Relaxed structures: Pm-3n Nb3Ge(110) on Pm-3n Nb3Sn(110)

1 cell of Nb3Ge(110) on 1 of Nb3Sn(110), with [001] along [001]; the film is strained by +3.1% and +3.1% in the plane and −2.3% along its normal. The learned potential PET-MAD placed the film on the substrate, for up to three pairs of terminations. DFT then relaxed up to 6 Å on each side of the interface, with the rest of the substrate held and the rest of the film rigid, and the same atoms of each slab alone.

The interface (8 Ge, 48 Nb and 8 Sn atoms), relaxed in r2SCAN+rVV10:
64
Lattice="5.2912 0 0 0 7.4828 0 0 0 43.2" pbc="T T F"
Sn 2.641 3.77 7.6
Sn 0.001 7.459 7.594
Nb 5.285 4.586 8.508
Nb 2.645 6.643 8.509
Nb 3.97 1.873 9.448
Nb 1.32 1.871 9.451
Nb 2.643 4.749 10.349
Nb 5.287 6.478 10.344
Sn 2.646 0.012 11.32
Sn 5.289 3.731 11.32
Nb 5.29 0.929 12.2
Nb 2.642 2.816 12.199
Nb 1.323 5.612 13.159
Nb 3.968 5.612 13.159
Nb 2.646 0.935 14.095
Nb 0 2.806 14.095
Sn 0 0 15.03
Sn 2.646 3.741 15.03
Nb 0 4.677 15.965
Nb 2.646 6.548 15.965
Nb 1.315 1.86 16.89
Nb 3.959 1.883 16.887
Nb 2.655 4.681 17.828
Nb 0.006 6.542 17.828
Sn 0.027 3.751 18.721
Sn 2.672 7.475 18.718
Nb 0.058 1.002 19.725
Nb 2.705 2.741 19.729
Nb 1.417 5.568 20.651
Nb 4.062 5.662 20.653
Nb 2.478 0.604 21.556
Nb 5.168 3.145 21.565
Nb 5.029 0.548 22.543
Nb 2.43 3.225 22.549
Nb 0.741 5.557 23.459
Nb 3.385 5.702 23.462
Nb 2.088 1.068 24.336
Nb 4.74 2.712 24.347
Ge 4.807 0.017 25.285
Ge 2.161 3.761 25.285
Nb 4.836 4.701 26.053
Nb 2.188 6.565 26.051
Nb 0.883 1.883 26.992
Nb 3.528 1.898 26.992
Nb 2.191 4.708 27.869
Nb 4.834 6.554 27.875
Ge 2.192 0.019 28.741
Ge 4.836 3.761 28.742
Nb 4.837 0.964 29.612
Nb 2.188 2.817 29.609
Nb 0.867 5.632 30.515
Nb 3.515 5.63 30.515
Nb 2.191 0.985 31.452
Nb 4.834 2.804 31.453
Ge 4.836 0.047 32.278
Ge 2.189 3.742 32.276
Nb 4.834 4.822 33.144
Nb 2.192 6.452 33.143
Nb 0.871 1.898 34.07
Nb 3.514 1.895 34.069
Nb 2.195 4.583 34.982
Nb 4.829 6.703 34.984
Ge 4.839 3.836 35.584
Ge 2.188 7.446 35.584

The strained slab of Pm-3n Nb3Ge(110) alone (8 Ge and 24 Nb atoms), relaxed in r2SCAN+rVV10:
32
Lattice="5.2912 0 0 0 7.4828 0 0 0 25.92" pbc="T T F"
Nb 4.887 0.708 6.542
Nb 2.241 3.11 6.542
Nb 0.923 5.649 7.464
Nb 3.57 5.651 7.465
Nb 2.245 1.085 8.012
Nb 4.891 2.732 8.013
Ge 4.891 0.085 9.124
Ge 2.245 3.731 9.122
Nb 4.89 4.699 9.85
Nb 2.244 6.601 9.85
Nb 0.922 1.909 10.829
Nb 3.568 1.908 10.829
Nb 2.247 4.726 11.688
Nb 4.891 6.573 11.694
Ge 2.248 0.038 12.56
Ge 4.893 3.78 12.562
Nb 4.893 0.982 13.431
Nb 2.244 2.836 13.428
Nb 3.571 5.648 14.334
Nb 0.923 5.651 14.335
Nb 2.247 1.004 15.272
Nb 4.891 2.823 15.273
Ge 4.892 0.066 16.097
Ge 2.246 3.761 16.095
Nb 4.89 4.841 16.963
Nb 2.248 6.47 16.963
Nb 0.927 1.917 17.889
Nb 3.57 1.914 17.889
Nb 2.252 4.602 18.801
Nb 4.885 6.722 18.803
Ge 4.895 3.855 19.403
Ge 2.244 7.465 19.403

The interface (8 Ge, 48 Nb and 8 Sn atoms), relaxed in r2SCAN+rVV10:
64
Lattice="5.2912 0 0 0 7.4828 0 0 0 40.96" pbc="T T F"
Sn 2.641 3.77 6.52
Sn 0.001 7.459 6.514
Nb 5.285 4.586 7.428
Nb 2.645 6.643 7.429
Nb 1.32 1.871 8.371
Nb 3.97 1.873 8.368
Nb 2.643 4.749 9.269
Nb 5.287 6.478 9.265
Sn 2.646 0.012 10.24
Sn 5.289 3.731 10.241
Nb 5.29 0.929 11.12
Nb 2.642 2.816 11.12
Nb 1.323 5.612 12.08
Nb 3.968 5.612 12.08
Nb 2.646 0.935 13.015
Nb 0 2.806 13.015
Sn 0 0 13.95
Sn 2.646 3.741 13.95
Nb 0 4.677 14.886
Nb 2.646 6.548 14.886
Nb 1.323 1.87 15.813
Nb 3.967 1.869 15.812
Nb 2.644 4.66 16.735
Nb 5.29 6.56 16.734
Sn 5.29 3.745 17.683
Sn 2.645 7.474 17.683
Nb 5.29 0.915 18.627
Nb 2.644 2.821 18.626
Nb 1.322 5.609 19.584
Nb 3.966 5.609 19.585
Nb 2.644 0.967 20.476
Nb 5.289 2.767 20.476
Ge 5.29 0.004 21.297
Ge 2.644 3.729 21.296
Nb 5.29 4.687 22.134
Nb 2.644 6.528 22.133
Nb 1.321 1.866 23.062
Nb 3.966 1.866 23.062
Nb 2.644 4.663 23.97
Nb 5.289 6.551 23.97
Ge 5.29 3.741 24.818
Ge 2.644 7.473 24.817
Nb 5.29 0.91 25.67
Nb 2.643 2.821 25.67
Nb 1.32 5.609 26.576
Nb 3.968 5.606 26.575
Nb 2.644 0.943 27.477
Nb 5.287 2.79 27.483
Ge 2.644 3.737 28.349
Ge 5.289 7.479 28.35
Nb 5.29 4.682 29.22
Nb 2.641 6.535 29.217
Nb 1.321 1.867 30.102
Nb 3.968 1.865 30.102
Nb 2.644 4.659 31.067
Nb 5.288 6.562 31.072
Ge 2.643 0.012 31.788
Ge 5.289 3.725 31.787
Nb 5.288 1.046 32.918
Nb 2.644 2.696 32.92
Nb 1.319 5.616 33.487
Nb 3.961 5.604 33.486
Nb 2.639 0.721 34.394
Nb 5.285 3.026 34.392

The strained slab of Pm-3n Nb3Ge(110) alone (8 Ge and 24 Nb atoms), relaxed in r2SCAN+rVV10:
32
Lattice="5.2912 0 0 0 7.4828 0 0 0 25.92" pbc="T T F"
Ge 2.642 3.891 6.535
Ge 5.289 7.301 6.535
Nb 5.288 4.548 7.129
Nb 2.643 6.642 7.129
Nb 1.32 1.855 7.953
Nb 3.966 1.854 7.954
Nb 2.645 4.785 8.996
Nb 5.288 6.405 8.995
Ge 2.643 0.022 9.826
Ge 5.289 3.685 9.827
Nb 5.29 0.93 10.65
Nb 2.642 2.778 10.649
Nb 1.319 5.597 11.587
Nb 3.967 5.595 11.586
Nb 2.643 0.931 12.488
Nb 5.287 2.778 12.494
Ge 2.644 3.726 13.36
Ge 5.288 7.467 13.362
Nb 5.289 4.67 14.231
Nb 2.64 6.524 14.228
Nb 1.321 1.855 15.113
Nb 3.967 1.854 15.114
Nb 2.643 4.647 16.079
Nb 5.287 6.55 16.083
Ge 2.643 0.001 16.799
Ge 5.288 3.714 16.799
Nb 5.287 1.035 17.929
Nb 2.644 2.685 17.931
Nb 1.319 5.604 18.499
Nb 3.96 5.593 18.497
Nb 2.638 0.709 19.405
Nb 5.284 3.015 19.404

The interface (8 Ge, 48 Nb and 8 Sn atoms), relaxed in r2SCAN+rVV10:
64
Lattice="5.2912 0 0 0 7.4828 0 0 0 43.2" pbc="T T F"
Sn 0 7.468 7.193
Nb 0.004 4.641 8.237
Nb 2.645 6.74 8.181
Nb 1.317 1.853 9.121
Nb 3.973 1.856 9.119
Nb 2.644 4.736 9.815
Nb 5.289 6.48 9.949
Sn 5.29 3.742 10.971
Sn 2.645 7.477 10.968
Nb 0 0.944 11.81
Nb 2.643 2.832 11.791
Nb 1.323 5.612 12.778
Nb 3.968 5.612 12.778
Nb 2.646 0.935 13.714
Nb 0 2.806 13.714
Sn 0 0 14.649
Sn 2.646 3.741 14.649
Nb 0 4.677 15.585
Nb 2.646 6.548 15.585
Nb 1.322 1.876 16.509
Nb 3.968 1.875 16.509
Nb 2.645 4.671 17.436
Nb 5.29 6.557 17.441
Sn 5.29 3.749 18.4
Sn 2.644 7.475 18.362
Nb 2.644 2.78 19.287
Nb 5.29 0.906 19.356
Nb 1.3 5.669 20.273
Nb 3.988 5.668 20.273
Nb 2.644 0.92 21.151
Nb 5.289 2.75 21.19
Ge 5.289 0.016 22.065
Sn 2.644 3.74 22.05
Nb 5.289 4.735 22.928
Nb 2.644 6.588 22.961
Nb 1.307 1.834 23.885
Nb 3.979 1.834 23.884
Nb 2.642 4.713 24.811
Nb 5.289 6.562 24.764
Ge 5.288 3.751 25.611
Ge 2.643 7.473 25.639
Nb 5.289 0.92 26.474
Nb 2.644 2.814 26.461
Nb 1.323 5.607 27.399
Nb 3.962 5.606 27.399
Nb 2.642 0.948 28.289
Nb 5.29 2.795 28.283
Ge 5.29 0.001 29.156
Ge 2.643 3.742 29.157
Nb 5.286 4.686 30.023
Nb 2.644 6.539 30.026
Nb 1.318 1.865 30.901
Nb 3.97 1.863 30.902
Nb 2.642 4.708 31.859
Nb 5.29 6.561 31.884
Ge 5.288 3.722 32.633
Ge 2.644 7.47 32.646
Nb 2.642 2.689 33.531
Nb 5.29 1.038 33.73
Nb 1.331 5.567 34.387
Nb 3.955 5.557 34.388
Nb 2.638 0.896 35.239
Nb 5.288 3.095 35.336
Ge 2.642 3.686 35.972

The strained slab of Pm-3n Nb3Ge(110) alone (8 Ge and 24 Nb atoms), relaxed in r2SCAN+rVV10:
32
Lattice="5.2912 0 0 0 7.4828 0 0 0 26.88" pbc="T T F"
Ge 5.286 7.475 6.598
Nb 2.64 6.867 7.29
Nb 5.281 4.639 7.393
Nb 1.307 1.839 8.232
Nb 3.976 1.84 8.231
Nb 2.642 4.776 8.912
Nb 5.288 6.425 9.06
Ge 2.642 7.448 9.947
Ge 5.288 3.732 9.969
Nb 5.286 0.921 10.739
Nb 2.642 2.824 10.723
Nb 1.324 5.61 11.697
Nb 3.96 5.61 11.697
Nb 2.641 0.945 12.572
Nb 5.289 2.792 12.566
Ge 2.643 3.739 13.44
Ge 5.29 7.481 13.439
Nb 5.286 4.683 14.307
Nb 2.644 6.536 14.309
Nb 1.318 1.862 15.184
Nb 3.97 1.86 15.185
Nb 2.641 4.705 16.142
Nb 5.29 6.559 16.167
Ge 5.288 3.719 16.916
Ge 2.643 7.468 16.929
Nb 2.642 2.686 17.814
Nb 5.29 1.035 18.013
Nb 1.331 5.564 18.67
Nb 3.955 5.554 18.671
Nb 2.638 0.893 19.522
Nb 5.288 3.092 19.619
Ge 2.642 3.683 20.255
